Relaxed structures: Pb(111) on La2SiO5(100) (X1 oxyorthosilicate structure)

The metal film is strained to fit the substrate, and the learned potential PET-MAD placed it. DFT then relaxed the substrate's upper half and the film's two nearest planes, with the rest of the film rigid.

The strained film alone (40 Pb atoms), relaxed in r2SCAN+rVV10:
40
Lattice="0 7.0313 0 -14.9259 0 0 0 0 29.6113" pbc="T T F"
Pb -1.125 0.122 15.402
Pb -10.12 0.721 15.445
Pb -4.14 1.474 15.412
Pb -13.067 2.158 15.374
Pb -7.056 2.99 15.426
Pb -1.115 3.602 15.414
Pb -10.096 4.272 15.45
Pb -4.11 5.003 15.41
Pb -13.073 5.736 15.403
Pb -7.036 6.528 15.423
Pb -14.047 0.439 18.117
Pb -8.049 1.204 18.147
Pb -2.101 1.863 18.128
Pb -11.084 2.528 18.14
Pb -14.039 3.962 18.134
Pb -8.065 4.715 18.145
Pb -2.091 5.369 18.126
Pb -11.088 6.048 18.144
Pb -5.082 3.301 18.157
Pb -5.072 6.799 18.157
Pb -3.075 0.197 21.091
Pb -12.03 0.9 21.091
Pb -6.06 1.603 21.091
Pb -0.09 2.306 21.091
Pb -9.045 3.01 21.091
Pb -3.075 3.713 21.091
Pb -12.03 4.416 21.091
Pb -6.06 5.119 21.091
Pb -0.09 5.822 21.091
Pb -9.045 6.525 21.091
Pb -1.085 0.431 23.951
Pb -10.04 1.135 23.951
Pb -4.07 1.838 23.951
Pb -13.025 2.541 23.951
Pb -7.055 3.244 23.951
Pb -1.085 3.947 23.951
Pb -10.04 4.65 23.951
Pb -4.07 5.353 23.951
Pb -13.025 6.056 23.951
Pb -7.055 6.76 23.951

The substrate's slab alone (16 La, 40 O and 8 Si atoms), relaxed in r2SCAN+rVV10:
64
Lattice="0 7.0313 0 -14.9259 0 0 0 0 29.6113" pbc="T T F"
O -14.473 2.082 5.517
O -7.01 2.082 5.517
O -9.521 3.376 5.5
O -2.059 3.376 5.5
O -11.643 5.598 5.518
O -4.18 5.598 5.518
O -9.131 6.892 5.501
O -1.668 6.892 5.501
La -11.868 3.272 5.561
La -4.406 3.272 5.561
La -14.246 6.788 5.561
La -6.784 6.788 5.561
Si -8.054 3.193 6.141
Si -0.591 3.193 6.141
Si -10.6 6.709 6.142
Si -3.137 6.709 6.142
O -11.616 1.001 6.192
O -4.153 1.001 6.192
O -14.501 4.517 6.192
O -7.038 4.517 6.192
O -8.333 2.943 7.774
O -0.87 2.943 7.774
O -12.096 3.306 7.823
O -4.633 3.306 7.823
O -10.321 6.459 7.774
O -2.858 6.459 7.774
O -14.023 6.822 7.823
O -6.56 6.822 7.823
La -12.117 0.99 8.697
La -4.654 0.99 8.697
La -14.003 4.506 8.697
La -6.54 4.506 8.697
La -8.4 0.771 8.993
La -0.937 0.771 8.993
La -10.256 4.286 8.993
La -2.793 4.287 8.993
O -10.302 1.939 9.839
O -2.839 1.939 9.839
O -8.354 5.455 9.84
O -0.891 5.455 9.84
O -14.054 2.285 9.889
O -6.591 2.285 9.889
O -12.064 5.801 9.889
O -4.602 5.801 9.889
O -7.891 0.739 11.488
O -0.429 0.739 11.488
Si -14.332 2.057 11.528
Si -6.869 2.057 11.528
O -10.765 4.254 11.488
O -3.302 4.254 11.488
Si -11.788 5.573 11.527
Si -4.325 5.573 11.527
La -10.529 1.978 12.107
La -3.066 1.978 12.107
O -7.908 3.179 12.135
O -0.445 3.179 12.134
La -8.128 5.493 12.108
La -0.665 5.493 12.108
O -10.749 6.694 12.134
O -3.286 6.694 12.134
O -12.87 1.883 12.179
O -5.407 1.883 12.179
O -13.25 5.398 12.178
O -5.787 5.398 12.178

The strained film alone (40 Pb atoms), relaxed in r2SCAN+rVV10:
40
Lattice="0 7.0313 0 -14.9259 0 0 0 0 29.6113" pbc="T T F"
Pb -10.056 0.648 14.411
Pb -4.086 1.352 14.411
Pb -13.041 2.055 14.411
Pb -7.071 2.758 14.411
Pb -1.101 3.461 14.411
Pb -10.056 4.164 14.411
Pb -4.086 4.867 14.411
Pb -13.041 5.57 14.411
Pb -7.071 6.274 14.411
Pb -1.101 6.977 14.411
Pb -14.004 0.325 17.144
Pb -8.033 1.028 17.144
Pb -2.063 1.731 17.144
Pb -11.019 2.434 17.144
Pb -5.048 3.137 17.144
Pb -14.004 3.84 17.144
Pb -8.034 4.543 17.144
Pb -2.063 5.247 17.144
Pb -11.019 5.95 17.144
Pb -5.048 6.653 17.144
Pb -3.026 0.111 20.071
Pb -11.982 0.815 20.071
Pb -6.011 1.518 20.071
Pb -0.041 2.221 20.071
Pb -8.996 2.924 20.071
Pb -3.026 3.627 20.071
Pb -11.982 4.33 20.071
Pb -6.011 5.033 20.071
Pb -0.041 5.737 20.071
Pb -8.996 6.44 20.071
Pb -1.036 0.346 22.931
Pb -9.992 1.049 22.931
Pb -4.021 1.752 22.931
Pb -12.977 2.455 22.931
Pb -7.006 3.158 22.931
Pb -1.036 3.862 22.931
Pb -9.992 4.565 22.931
Pb -4.021 5.268 22.931
Pb -12.977 5.971 22.931
Pb -7.006 6.674 22.931
